Relaxed structures from a DFT study of a regular Si-Si bond near the interface of Si4O5N2 on Si(001)

They can include metastable forms and reference structures, such as a clean host or a free molecule. Learned potentials proposed many of the starting structures, and made any amorphous part.

A periodic cell (H6N22O54Si154, charge +2), relaxed in r2SCAN:
236
Lattice="11.5491 0 0 0 11.5491 0 -0.5436 -0.5228 28.8671" pbc="T T T"
O 10.914 7.295 0.17
O 0.397 11.344 0.302
O 3.307 11.321 0.329
Si 10.303 11.416 0.492
Si 2.198 3.549 0.649
Si 9.297 3.843 0.573
O 5.155 6.019 0.592
Si 4.949 11.25 0.624
Si 4.573 7.529 0.652
Si 5.203 3.278 0.823
Si 9.467 7.443 1.005
Si 2.271 7.582 1.007
Si 1.847 11.346 1.117
Si 9.559 1.784 1.807
O 5.547 8.065 1.846
Si 5.472 5.23 2.034
Si 1.786 5.519 2.011
Si 9.547 9.577 1.953
Si 5.487 1.452 2.136
Si 1.835 1.821 2.232
Si 9.372 5.512 2.231
Si 5.532 9.656 2.287
Si 1.816 9.414 2.375
Si 7.584 1.714 3.259
Si 11.348 1.853 3.406
Si 7.384 5.601 3.415
Si 11.399 5.551 3.418
Si 7.615 9.648 3.384
Si 3.641 5.552 3.494
Si 11.333 9.452 3.505
Si 3.696 1.717 3.626
Si 3.684 9.561 3.735
Si 7.491 3.644 4.726
Si 7.492 7.606 4.696
Si 7.578 -0.072 4.813
Si 11.35 7.491 4.799
Si 11.356 11.442 4.777
Si 3.691 3.681 4.906
Si 11.371 3.698 4.853
Si 3.691 7.503 4.861
Si 3.637 11.44 5.05
Si 9.402 7.524 6.122
Si 9.469 -0.113 6.188
Si 1.739 3.678 6.227
Si 5.638 3.667 6.203
Si 9.406 3.697 6.153
Si 1.728 7.527 6.172
Si 5.633 7.548 6.17
Si 1.659 11.428 6.246
Si 5.655 11.418 6.217
Si 5.641 5.62 7.539
Si 9.41 5.625 7.53
Si 1.702 9.464 7.522
Si 5.611 9.467 7.539
Si 9.438 9.465 7.495
Si 1.715 1.777 7.602
Si 5.618 1.766 7.581
Si 9.443 1.79 7.561
Si 1.736 5.623 7.566
Si 3.672 1.752 8.905
Si 7.523 1.764 8.935
Si 11.353 1.778 8.944
Si 3.691 5.628 8.9
Si 7.524 5.626 8.938
Si 11.346 5.628 8.912
Si 3.641 9.485 8.855
Si 7.532 9.464 8.895
Si 11.349 9.475 8.888
Si 3.679 3.675 10.246
Si 3.654 7.588 10.242
Si -0.188 -0.169 10.287
Si 3.655 -0.174 10.257
Si 7.514 -0.177 10.28
Si -0.187 3.695 10.281
Si 7.511 3.689 10.274
Si -0.187 7.58 10.262
Si 7.521 7.565 10.285
Si 5.562 -0.174 11.627
Si 9.434 -0.163 11.642
Si 9.433 3.648 11.613
Si 1.763 3.655 11.615
Si 5.584 3.688 11.625
Si 1.738 7.554 11.636
Si 5.564 7.643 11.614
Si 9.459 7.59 11.632
Si 1.755 -0.171 11.651
Si 1.742 5.582 12.947
Si 9.477 5.604 12.867
Si 5.509 5.686 12.874
Si 1.74 1.749 13.029
Si 5.587 1.738 12.975
Si 9.407 1.741 13.016
Si 1.793 9.464 13.047
Si 9.407 9.501 13.049
Si 5.622 9.525 13.091
Si 7.5 5.774 14.051
Si -0.189 5.418 14.269
Si 3.636 5.66 14.337
Si -0.174 9.464 14.338
Si -0.214 1.672 14.373
Si 7.472 1.72 14.382
Si 3.694 1.779 14.366
Si 3.7 9.5 14.489
Si 7.539 9.637 14.523
Si 7.314 3.856 15.286
Si -0.245 7.398 15.474
Si 7.501 7.555 15.588
Si 3.68 3.734 15.719
Si -0.214 -0.231 15.81
Si 3.749 -0.079 15.823
Si 11.188 3.54 15.794
Si 3.805 7.509 15.862
Si 7.615 -0.006 16.067
Si 1.659 7.544 16.733
Si 9.021 3.861 16.776
Si 5.635 4.434 16.834
Si 9.426 7.096 16.812
Si 1.74 0.085 17.032
H 1.711 1.719 16.976
Si 1.71 3.396 16.963
Si 5.804 6.79 16.995
Si 5.588 -0.029 17.337
N 9.276 5.431 17.419
Si 9.664 -0.034 17.5
O 8.294 2.755 17.804
O 1.307 8.091 18.196
O 5.357 10.115 18.214
O 6.043 3.956 18.377
N 9.762 7.636 18.431
O 10.257 1.126 18.533
N 5.647 1.352 18.452
O 1.968 3.638 18.544
O 6.299 6.97 18.537
O 9.467 10.235 18.473
Si 6.899 2.597 18.646
Si 9.697 6.002 18.964
Si 1.849 -0.021 19.426
O 11.137 5.439 19.442
Si 9.378 8.941 19.448
N 3.562 -0.09 19.617
O 3.402 8.687 19.55
Si 4.433 9.95 19.566
Si 1.796 8.449 19.722
Si 4.549 1.327 19.83
Si 7.143 7.055 19.933
N 1.037 1.495 19.971
N 7.795 8.664 20.039
Si 10.848 1.336 20.056
O 7.407 2.316 20.139
Si 1.93 3.031 20.08
N 8.487 5.913 20.138
N 1.186 10.044 20.11
N 3.489 2.526 20.601
O 1.341 7.123 20.598
O 7.557 -0.302 20.818
Si 0.437 5.714 20.806
O 10.382 9.038 20.77
O 5.408 9.707 20.823
O 10.573 0.01 20.923
O 10.143 2.526 20.896
O 1.345 4.321 20.948
H 6.13 6.823 20.959
Si 7.014 9.746 21.101
Si -0.127 10.223 21.229
Si 7.058 1.181 21.272
N 5.374 1.157 21.37
Si 9.021 5.652 21.756
N 10.762 5.881 22.026
H 2.908 0.523 22.102
Si 3.891 1.61 22.117
O 8.627 4.163 22.242
Si 9.263 2.683 22.287
O 8.015 1.652 22.48
O 8.102 6.724 22.543
O 7.315 9.282 22.628
O 0.515 10.405 22.703
Si 7.231 7.822 23.342
O 5.646 7.432 23.371
O 10.21 2.45 23.559
O 3.957 2.052 23.675
Si 10.973 6.171 23.729
H 1.183 4.651 23.792
O 10.821 7.755 24.07
Si 1.01 10.908 24.203
H 7.079 4.373 24.34
N 0.869 5.46 24.312
O 3.232 8.099 24.337
O 2.524 -0.062 24.374
O 9.642 5.546 24.437
O 0.073 0.579 24.67
Si 4.709 7.513 24.695
Si 3.587 1.037 24.945
N 7.845 7.749 24.932
Si 10.488 1.684 24.959
N 0.884 9.493 25.141
N 7.112 4.953 25.167
Si 8.388 6.081 25.326
O 4.922 0.268 25.432
O 4.601 6.026 25.371
Si 10.91 8.763 25.351
O 9.795 9.926 25.421
Si 2.205 8.509 25.549
O 9.201 0.931 25.586
N 5.384 8.616 25.828
O 10.976 2.816 25.987
Si 1.355 5.553 25.974
Si 7.065 8.831 26.049
N 7.277 10.552 26.027
O 3.027 1.948 26.154
Si 5.733 5.143 26.166
O 1.81 7.083 26.212
Si 8.903 11.023 26.235
O 2.481 4.47 26.397
Si 5.942 -0.082 26.664
O 10.876 7.92 26.723
O 2.967 9.385 26.66
N 5.1 3.67 26.793
N 8.877 6.147 26.948
Si 3.406 3.29 27.021
N 0.014 5.264 27.021
Si 4.46 9.101 27.179
O 6.501 1.297 27.307
Si -0.392 3.628 27.364
O 6.295 6.034 27.414
Si 10.463 6.515 27.433
O 7.463 8.378 27.563
O 9.236 11.023 27.826
Si 6.088 2.753 27.925
N 5.107 10.537 27.889
Si 7.628 6.788 27.95
O 0.732 2.823 28.19
O 4.379 7.888 28.227
O 9.91 3.614 28.358
O 7.442 3.45 28.468
H 1.207 7.314 28.522
N 3.196 2.987 28.737

A periodic cell (H6N22O54Si154, charge +1, net moment 1 μB), relaxed in r2SCAN:
236
Lattice="11.5491 0 0 0 11.5491 0 -0.5436 -0.5228 28.8671" pbc="T T T"
O 10.91 7.292 0.162
O 0.393 11.349 0.313
O 3.304 11.326 0.34
Si 10.297 11.42 0.494
Si 2.194 3.554 0.645
Si 9.295 3.844 0.561
O 5.149 6.022 0.596
Si 4.576 7.535 0.649
Si 4.949 11.257 0.618
Si 5.193 3.279 0.815
Si 9.465 7.446 0.996
Si 2.273 7.585 1.007
Si 1.843 11.351 1.124
Si 9.557 1.791 1.813
O 5.556 8.074 1.837
Si 5.471 5.232 2.036
Si 1.791 5.524 2.025
Si 9.545 9.577 1.96
Si 5.488 1.46 2.139
Si 1.832 1.831 2.241
Si 9.377 5.516 2.227
Si 5.534 9.661 2.292
Si 1.814 9.412 2.382
Si 7.584 1.719 3.266
Si 11.347 1.859 3.411
Si 7.389 5.599 3.416
Si 11.4 5.555 3.424
Si 7.615 9.652 3.394
Si 3.646 5.551 3.503
Si 11.331 9.458 3.51
Si 3.697 1.72 3.628
Si 3.682 9.561 3.74
Si 7.494 3.649 4.738
Si 7.496 7.607 4.705
Si 7.582 -0.068 4.823
Si 11.354 7.497 4.811
Si 11.359 11.445 4.788
Si 3.695 3.682 4.92
Si 11.373 3.703 4.864
Si 3.697 7.505 4.876
Si 3.64 11.441 5.055
Si 9.404 7.532 6.134
Si 9.473 -0.106 6.197
Si 1.742 3.68 6.237
Si 5.641 3.669 6.216
Si 9.411 3.699 6.165
Si 1.732 7.533 6.184
Si 5.639 7.554 6.184
Si 5.657 11.425 6.224
Si 1.663 -0.114 6.255
Si 9.417 5.629 7.539
Si 1.71 9.472 7.537
Si 9.443 9.476 7.51
Si 1.722 1.78 7.616
Si 5.622 1.766 7.597
Si 9.452 1.793 7.574
Si 1.742 5.626 7.577
Si 5.642 5.625 7.552
Si 5.615 9.48 7.552
Si 3.677 1.753 8.924
Si 7.534 1.759 8.944
Si 3.695 5.634 8.915
Si 7.531 5.631 8.946
Si 11.351 5.633 8.924
Si 3.649 9.495 8.872
Si 7.536 9.489 8.909
Si 11.354 9.485 8.902
Si 11.361 1.779 8.959
Si -0.174 -0.162 10.31
Si 3.658 -0.168 10.285
Si 7.522 -0.16 10.318
Si -0.176 3.697 10.291
Si 3.68 3.679 10.259
Si 7.518 3.684 10.273
Si -0.174 7.586 10.27
Si 3.658 7.595 10.253
Si 7.529 7.582 10.277
Si 9.435 3.645 11.614
Si 1.768 3.661 11.636
Si 5.595 3.688 11.628
Si 9.461 7.608 11.626
Si 5.582 7.661 11.61
Si 1.761 -0.171 11.688
Si 5.565 -0.16 11.663
Si 9.455 -0.155 11.679
Si 1.746 7.562 11.654
Si 9.479 5.615 12.838
Si 5.531 5.697 12.847
Si 5.561 1.762 13.015
Si 1.753 5.59 12.96
Si 1.745 1.756 13.057
Si 9.443 1.76 13.051
Si 1.803 9.463 13.08
Si 5.614 9.524 13.11
Si 9.447 9.495 13.072
Si 7.514 5.776 14.043
Si -0.216 5.439 14.25
Si 3.689 5.676 14.312
Si -0.186 1.708 14.442
Si 7.48 1.725 14.382
Si 3.671 1.813 14.439
Si -0.155 9.421 14.4
Si 3.712 9.462 14.53
Si 7.555 9.626 14.515
Si 7.324 3.859 15.284
Si -0.126 7.364 15.527
Si 7.527 7.55 15.589
Si 3.609 3.808 15.747
Si -0.184 -0.237 15.81
Si 3.733 -0.099 15.82
Si -0.264 3.614 15.833
Si 3.731 7.477 15.876
Si 7.619 -0.014 16.058
Si 9.063 3.857 16.752
Si 5.622 4.446 16.803
Si 9.485 7.083 16.779
Si 1.68 6.882 16.935
Si 1.745 0.173 17.032
H 1.724 1.671 17.035
Si 5.778 6.801 16.952
Si 1.702 4.372 17.072
Si 5.577 -0.042 17.319
N 9.284 5.426 17.411
Si 9.681 -0.041 17.483
O 8.3 2.757 17.777
O 1.362 7.848 18.23
O 5.36 10.108 18.21
O 6.042 3.953 18.346
N 5.648 1.343 18.433
N 9.768 7.631 18.415
O 10.242 1.118 18.532
O 6.283 6.973 18.506
O 9.469 10.23 18.46
Si 6.9 2.596 18.612
O 1.981 3.704 18.551
Si 9.697 6.003 18.951
Si 1.843 -0.057 19.371
Si 9.382 8.933 19.426
O 11.13 5.439 19.456
N 3.559 -0.107 19.617
O 3.411 8.663 19.56
Si 4.425 9.934 19.556
Si 1.802 8.372 19.692
Si 4.538 1.317 19.8
Si 7.132 7.057 19.89
Si 10.865 1.321 20.04
N 1.043 1.484 19.954
Si 1.921 3.035 20.035
N 7.794 8.66 20.016
O 7.405 2.315 20.113
N 8.479 5.918 20.124
N 1.182 9.988 20.06
N 3.483 2.522 20.575
O 1.351 7.097 20.678
O 7.556 -0.306 20.806
Si 0.44 5.697 20.818
O 10.367 9.022 20.765
O 5.408 9.699 20.816
O 10.598 -0.009 20.91
O 10.143 2.503 20.892
H 6.135 6.828 20.936
O 1.321 4.291 20.973
Si 7.013 9.741 21.073
Si 7.048 1.18 21.241
Si -0.109 10.192 21.186
N 5.367 1.155 21.351
Si 9.008 5.641 21.733
N 10.744 5.866 22.029
H 2.899 0.523 22.093
Si 3.879 1.612 22.08
O 8.618 4.153 22.227
Si 9.252 2.671 22.263
O 8.001 1.646 22.46
O 8.094 6.692 22.561
O 7.316 9.27 22.607
O 0.532 10.372 22.675
Si 7.226 7.816 23.32
O 5.638 7.43 23.369
O 10.182 2.45 23.557
O 3.948 2.049 23.652
H 1.251 4.726 23.739
Si 10.956 6.162 23.717
O 10.796 7.747 24.07
Si 1.006 10.892 24.164
H 7.069 4.382 24.334
N 0.858 5.464 24.309
O 3.223 8.097 24.339
O 2.515 -0.07 24.371
O 9.645 5.534 24.462
O 0.057 0.559 24.633
Si 4.703 7.516 24.686
Si 3.579 1.039 24.916
Si 10.487 1.674 24.937
N 7.832 7.749 24.924
N 0.875 9.488 25.13
N 7.105 4.952 25.169
Si 8.381 6.085 25.316
Si 10.902 8.758 25.341
O 4.913 0.273 25.425
O 4.594 6.032 25.374
O 9.785 9.919 25.429
Si 2.192 8.506 25.546
O 9.206 0.93 25.597
N 5.375 8.623 25.823
O 10.998 2.792 25.976
Si 1.346 5.553 25.963
Si 7.058 8.834 26.036
N 7.271 10.556 26.026
O 3.026 1.948 26.137
Si 5.728 5.149 26.162
O 1.808 7.08 26.221
Si 8.899 11.023 26.234
O 2.472 4.472 26.398
Si 5.933 -0.077 26.652
O 10.875 7.919 26.721
O 2.953 9.382 26.662
N 5.093 3.675 26.792
N 8.864 6.154 26.945
Si 3.399 3.287 27.006
N 0.003 5.26 27.011
Si 4.45 9.105 27.17
O 6.493 1.3 27.304
Si -0.399 3.621 27.343
O 6.285 6.034 27.419
Si 10.454 6.514 27.421
O 7.45 8.384 27.556
O 9.229 11.021 27.831
Si 6.078 2.756 27.918
Si 7.619 6.796 27.943
N 5.097 10.543 27.883
O 0.715 2.831 28.201
O 4.376 7.896 28.226
O 9.888 3.598 28.323
O 7.425 3.453 28.481
H 1.205 7.311 28.523
N 3.187 2.984 28.729

A periodic cell (H6N22O54Si154, charge +2), relaxed in r2SCAN:
236
Lattice="11.5491 0 0 0 11.5491 0 -0.5436 -0.5228 28.8671" pbc="T T T"
O 10.905 7.292 0.174
O 0.388 11.347 0.327
O 3.302 11.327 0.354
Si 10.29 11.421 0.487
Si 2.192 3.546 0.629
Si 9.289 3.847 0.573
O 5.145 6.019 0.603
Si 4.949 11.257 0.615
Si 4.574 7.534 0.653
Si 5.199 3.276 0.81
Si 9.456 7.445 0.996
Si 2.269 7.59 1.003
Si 1.84 11.351 1.127
Si 9.549 1.79 1.821
O 5.549 8.074 1.848
Si 5.466 5.23 2.04
Si 1.783 5.524 2.016
Si 9.533 9.578 1.964
Si 5.489 1.461 2.146
Si 1.825 1.835 2.246
Si 9.364 5.521 2.238
Si 5.527 9.66 2.303
Si 1.808 9.408 2.392
Si 7.581 1.723 3.272
Si 11.342 1.863 3.412
Si 7.38 5.606 3.422
Si 11.395 5.558 3.416
Si 7.608 9.661 3.403
Si 3.634 5.551 3.496
Si 11.32 9.47 3.512
Si 3.692 1.723 3.625
Si 3.672 9.566 3.749
Si 7.489 3.657 4.741
Si 7.49 7.613 4.71
Si 7.577 -0.059 4.834
Si 11.353 7.5 4.809
Si 11.355 11.453 4.8
Si 3.685 3.688 4.917
Si 11.37 3.712 4.862
Si 3.692 7.502 4.877
Si 3.639 11.447 5.066
Si 9.4 7.539 6.13
Si 5.655 -0.105 6.236
Si 9.466 -0.09 6.207
Si 1.736 3.69 6.233
Si 5.631 3.683 6.207
Si 9.41 3.712 6.158
Si 1.728 7.541 6.183
Si 5.632 7.56 6.184
Si 1.659 -0.1 6.264
Si 9.417 5.635 7.536
Si 1.711 9.479 7.538
Si 5.612 9.487 7.55
Si 9.442 9.482 7.504
Si 1.718 1.799 7.621
Si 5.615 1.797 7.6
Si 9.45 1.819 7.576
Si 1.738 5.633 7.576
Si 5.634 5.63 7.551
Si 3.672 1.783 8.928
Si 7.529 1.812 8.941
Si 3.688 5.645 8.914
Si 7.527 5.63 8.938
Si 11.348 5.646 8.922
Si 3.649 9.507 8.871
Si 7.534 9.49 8.9
Si 11.349 9.498 8.896
Si 11.356 1.806 8.961
Si 3.654 7.603 10.249
Si -0.176 -0.143 10.291
Si 3.66 -0.147 10.27
Si 7.519 -0.126 10.259
Si -0.176 3.721 10.303
Si 3.677 3.704 10.276
Si 7.523 3.718 10.315
Si -0.177 7.597 10.262
Si 7.523 7.571 10.261
Si 5.587 -0.137 11.617
Si 9.428 -0.117 11.622
Si 5.581 7.647 11.6
Si 9.45 7.604 11.61
Si 1.759 -0.146 11.665
Si 1.763 3.694 11.655
Si 5.583 3.714 11.665
Si 9.455 3.689 11.662
Si 1.74 7.589 11.651
Si 5.495 5.72 12.906
Si 9.527 5.661 12.91
Si 1.752 1.771 13.043
Si 5.572 1.751 13.006
Si 9.443 1.758 13.042
Si 1.752 5.631 12.975
Si 5.65 9.542 13.031
Si 9.383 9.53 12.975
Si 1.797 9.497 13.06
Si 7.518 5.802 14.057
Si -0.249 9.505 14.277
Si -0.179 1.715 14.423
Si 7.485 1.735 14.388
Si 3.68 1.795 14.425
Si -0.147 5.543 14.365
Si 3.628 5.733 14.395
Si 3.778 9.514 14.435
Si 7.547 9.635 14.492
Si 7.32 3.879 15.283
Si -0.126 7.565 15.543
Si 7.528 7.57 15.598
Si 3.645 3.782 15.722
Si -0.181 -0.238 15.788
Si 3.697 -0.121 15.821
Si -0.292 3.611 15.804
Si 3.747 7.613 15.874
Si 7.604 -0.019 16.046
Si 9.055 3.875 16.761
Si 5.622 4.46 16.816
Si 9.497 7.125 16.803
Si 1.689 8.317 16.865
H 1.786 1.772 16.988
Si 1.739 3.266 17.011
Si 5.771 6.831 16.967
Si 1.743 10.775 17.003
Si 5.558 -0.063 17.317
N 9.322 5.448 17.396
Si 9.676 -0.064 17.466
O 8.292 2.777 17.776
O 5.364 10.077 18.202
O 6.033 3.945 18.348
N 5.642 1.328 18.426
N 9.792 7.631 18.439
O 1.348 7.755 18.367
O 10.216 1.109 18.503
O 6.301 6.963 18.51
O 9.486 10.211 18.452
Si 6.892 2.586 18.613
O 1.973 3.683 18.578
Si 9.729 5.998 18.959
Si 1.843 -0.163 19.348
Si 9.392 8.93 19.447
O 11.144 5.416 19.474
N 3.561 -0.141 19.585
O 3.428 8.625 19.595
Si 4.436 9.902 19.558
Si 4.537 1.28 19.801
Si 1.826 8.311 19.811
N 1.054 1.404 19.858
Si 7.15 7.039 19.898
Si 10.87 1.283 20.001
Si 1.921 2.968 20.048
N 7.802 8.645 20.017
O 7.41 2.293 20.104
N 8.496 5.9 20.12
N 1.219 9.932 20.173
N 3.477 2.467 20.592
O 7.574 -0.33 20.797
Si 0.452 5.636 20.841
O 1.388 7.027 20.775
O 10.362 9.01 20.794
O 5.42 9.689 20.819
O 10.601 -0.039 20.876
O 10.178 2.469 20.873
H 6.147 6.806 20.937
O 1.305 4.208 20.989
Si 7.024 9.723 21.078
Si 7.063 1.154 21.233
Si -0.114 10.175 21.23
N 5.38 1.119 21.343
Si 9.018 5.612 21.733
N 10.75 5.829 22.043
H 2.934 0.451 22.102
Si 3.893 1.56 22.088
Si 9.281 2.639 22.245
O 8.636 4.116 22.211
O 8.027 1.616 22.444
O 8.096 6.658 22.563
O 7.328 9.246 22.609
O 0.466 10.402 22.733
Si 7.232 7.79 23.32
O 5.641 7.415 23.371
O 10.211 2.413 23.541
O 3.954 2.018 23.652
Si 10.96 6.139 23.727
H 1.265 4.713 23.757
O 10.801 7.726 24.08
Si 0.993 10.895 24.21
H 7.074 4.361 24.344
N 0.862 5.447 24.325
O 3.222 8.087 24.347
O 2.513 -0.086 24.387
O 9.649 5.512 24.472
O 0.075 0.569 24.722
Si 4.703 7.505 24.686
Si 3.58 1.021 24.922
Si 10.478 1.673 24.948
N 7.836 7.729 24.926
N 7.108 4.936 25.175
N 0.873 9.475 25.152
Si 8.385 6.066 25.322
Si 10.9 8.742 25.346
O 4.913 0.257 25.435
O 4.595 6.021 25.377
O 9.785 9.908 25.427
O 9.187 0.921 25.582
Si 2.194 8.497 25.555
N 5.378 8.61 25.825
O 10.936 2.813 25.988
Si 1.349 5.548 25.975
Si 7.062 8.819 26.033
N 7.272 10.541 26.029
O 3.029 1.939 26.139
Si 5.729 5.139 26.162
O 1.812 7.073 26.236
Si 8.898 11.014 26.225
O 2.476 4.466 26.412
Si 5.938 -0.09 26.654
O 10.867 7.914 26.732
O 2.958 9.375 26.671
N 5.096 3.663 26.794
Si 3.403 3.278 27.002
N 0.009 5.26 27.03
N 8.865 6.137 26.954
Si 4.456 9.095 27.17
O 6.497 1.286 27.311
Si -0.406 3.625 27.354
O 6.282 6.021 27.425
Si 10.452 6.509 27.431
O 7.452 8.373 27.557
O 9.233 11.024 27.826
Si 6.086 2.746 27.912
Si 7.616 6.786 27.941
N 5.1 10.534 27.89
O 0.722 2.816 28.182
O 4.384 7.894 28.235
O 9.915 3.615 28.38
O 7.437 3.442 28.471
H 1.197 7.33 28.524
N 3.191 2.973 28.732

A periodic cell (H6N22O54Si154, charge +2), relaxed in r2SCAN:
236
Lattice="11.5491 0 0 0 11.5491 0 -0.5436 -0.5228 28.8671" pbc="T T T"
O 10.901 7.297 0.17
O 0.383 11.355 0.333
O 3.296 11.334 0.362
Si 10.285 11.427 0.497
Si 2.185 3.558 0.647
Si 9.285 3.852 0.564
O 5.144 6.025 0.608
Si 4.944 11.266 0.62
Si 4.572 7.54 0.654
Si 5.185 3.282 0.814
Si 9.454 7.449 0.996
Si 2.268 7.589 1.01
Si 1.834 11.356 1.135
Si 9.547 1.798 1.825
O 5.551 8.081 1.845
Si 5.465 5.234 2.045
Si 1.785 5.529 2.037
Si 9.532 9.58 1.969
Si 5.484 1.468 2.151
Si 9.37 5.523 2.236
Si 1.822 1.84 2.257
Si 5.526 9.665 2.305
Si 1.804 9.41 2.393
Si 7.578 1.724 3.276
Si 11.337 1.865 3.421
Si 7.384 5.601 3.424
Si 11.393 5.557 3.43
Si 7.607 9.658 3.406
Si 3.639 5.55 3.511
Si 11.319 9.466 3.516
Si 3.69 1.724 3.635
Si 3.67 9.563 3.749
Si 7.489 7.611 4.714
Si 7.576 -0.062 4.836
Si 7.488 3.654 4.75
Si 11.349 7.501 4.819
Si 11.352 11.449 4.802
Si 3.688 3.685 4.933
Si 11.366 3.71 4.877
Si 3.692 7.504 4.886
Si 3.635 11.441 5.067
Si 9.397 7.537 6.14
Si 9.465 -0.1 6.209
Si 1.735 3.683 6.246
Si 5.635 3.672 6.226
Si 9.405 3.703 6.175
Si 1.727 7.538 6.191
Si 5.633 7.557 6.192
Si 5.651 11.43 6.234
Si 1.657 -0.109 6.265
Si 9.413 5.634 7.546
Si 1.708 9.475 7.547
Si 9.438 9.48 7.518
Si 1.717 1.785 7.626
Si 5.615 1.772 7.608
Si 9.447 1.8 7.584
Si 1.736 5.63 7.585
Si 5.634 5.628 7.56
Si 5.61 9.483 7.561
Si 3.671 1.757 8.934
Si 3.688 5.639 8.922
Si 11.345 5.639 8.93
Si 3.646 9.499 8.882
Si 7.53 9.493 8.915
Si 11.348 9.49 8.908
Si 7.528 1.763 8.952
Si 11.355 1.783 8.967
Si 7.525 5.637 8.95
Si -0.178 -0.158 10.314
Si 3.654 -0.163 10.294
Si 7.517 -0.155 10.323
Si -0.18 3.703 10.296
Si 3.672 3.686 10.266
Si 7.512 3.69 10.276
Si -0.178 7.59 10.274
Si 3.653 7.598 10.261
Si 7.522 7.585 10.281
Si 9.429 3.65 11.618
Si 1.761 3.667 11.644
Si 5.59 3.693 11.633
Si 9.455 7.615 11.63
Si 5.578 7.665 11.617
Si 1.753 -0.166 11.695
Si 5.561 -0.156 11.671
Si 9.45 -0.151 11.681
Si 1.74 7.57 11.661
Si 9.474 5.62 12.838
Si 5.522 5.7 12.851
Si 5.555 1.769 13.019
Si 1.748 5.598 12.963
Si 1.74 1.762 13.061
Si 9.438 1.763 13.051
Si 1.798 9.468 13.087
Si 5.607 9.528 13.115
Si 9.442 9.501 13.074
Si 7.51 5.781 14.049
Si -0.223 5.446 14.256
Si 3.681 5.682 14.322
Si -0.193 1.713 14.448
Si 7.478 1.728 14.388
Si 3.664 1.817 14.446
Si -0.164 9.428 14.408
Si 3.706 9.468 14.537
Si 7.55 9.632 14.521
Si 7.314 3.863 15.285
Si -0.131 7.37 15.531
Si 7.519 7.556 15.59
Si -0.189 -0.231 15.815
Si 3.725 -0.094 15.826
Si -0.267 3.62 15.833
Si 3.601 3.813 15.751
Si 3.725 7.485 15.882
Si 7.613 -0.009 16.062
Si 9.055 3.862 16.761
Si 5.615 4.453 16.809
Si 9.478 7.087 16.788
Si 1.672 6.891 16.946
Si 1.738 0.179 17.043
H 1.713 1.678 17.035
Si 5.772 6.809 16.96
Si 1.696 4.378 17.082
Si 5.569 -0.035 17.329
N 9.278 5.431 17.413
Si 9.678 -0.035 17.495
O 8.29 2.762 17.777
O 1.351 7.859 18.234
O 5.351 10.113 18.212
O 6.037 3.959 18.348
N 5.639 1.35 18.437
N 9.759 7.636 18.419
O 10.234 1.126 18.538
O 6.28 6.979 18.509
O 9.462 10.233 18.461
Si 6.892 2.601 18.62
O 1.973 3.706 18.555
Si 9.688 6.008 18.96
Si 1.835 -0.051 19.384
Si 9.373 8.938 19.433
O 11.123 5.445 19.458
N 3.552 -0.101 19.619
O 3.402 8.668 19.559
Si 4.417 9.939 19.562
Si 1.794 8.379 19.7
Si 4.53 1.323 19.808
Si 7.123 7.064 19.899
Si 10.857 1.328 20.05
N 1.035 1.489 19.96
Si 1.914 3.04 20.043
N 7.786 8.666 20.021
O 7.399 2.32 20.117
N 8.47 5.923 20.129
N 1.175 9.994 20.068
N 3.475 2.528 20.581
O 1.343 7.102 20.68
O 7.548 -0.3 20.808
Si 0.432 5.703 20.823
O 10.361 9.026 20.768
O 5.401 9.704 20.82
O 10.588 -0.005 20.914
O 10.136 2.509 20.898
H 6.122 6.834 20.94
O 1.312 4.297 20.976
Si 7.005 9.747 21.08
Si 7.042 1.185 21.248
Si -0.117 10.197 21.194
N 5.361 1.162 21.356
Si 8.999 5.647 21.74
N 10.735 5.873 22.033
H 2.893 0.529 22.099
Si 3.873 1.618 22.089
O 8.608 4.159 22.233
Si 9.244 2.678 22.27
O 7.994 1.65 22.466
O 8.084 6.699 22.564
O 7.309 9.277 22.613
O 0.523 10.376 22.682
Si 7.218 7.823 23.326
O 5.629 7.438 23.375
O 10.174 2.46 23.564
O 3.941 2.054 23.66
H 1.245 4.733 23.745
Si 10.948 6.168 23.722
O 10.787 7.752 24.078
Si 0.997 10.897 24.171
H 7.057 4.388 24.34
N 0.849 5.469 24.316
O 3.213 8.106 24.348
O 2.507 -0.066 24.378
O 9.637 5.539 24.466
O 0.047 0.564 24.638
Si 4.693 7.524 24.691
Si 3.57 1.043 24.921
Si 10.48 1.68 24.941
N 7.823 7.755 24.93
N 0.865 9.494 25.139
N 7.096 4.957 25.175
Si 8.372 6.09 25.32
Si 10.893 8.763 25.347
O 4.904 0.278 25.434
O 4.584 6.04 25.382
O 9.776 9.925 25.438
O 9.198 0.939 25.605
Si 2.182 8.512 25.554
N 5.367 8.63 25.83
O 10.993 2.795 25.983
Si 1.337 5.56 25.968
Si 7.05 8.839 26.041
N 7.264 10.562 26.035
O 3.017 1.951 26.145
Si 5.718 5.157 26.166
O 1.799 7.086 26.231
Si 8.892 11.031 26.238
O 2.462 4.478 26.409
Si 5.927 -0.071 26.656
O 10.865 7.926 26.73
O 2.942 9.387 26.675
N 5.083 3.682 26.798
Si 3.39 3.292 27.006
N -0.006 5.266 27.019
N 8.854 6.158 26.951
Si 4.441 9.111 27.174
O 6.487 1.305 27.313
Si -0.409 3.628 27.346
O 6.274 6.038 27.428
Si 10.444 6.52 27.425
O 7.44 8.39 27.564
O 9.222 11.031 27.838
Si 6.07 2.762 27.917
Si 7.609 6.801 27.944
N 5.088 10.55 27.892
O 0.701 2.837 28.212
O 4.37 7.907 28.238
O 9.879 3.601 28.331
O 7.411 3.461 28.494
H 1.194 7.318 28.529
N 3.178 2.987 28.736
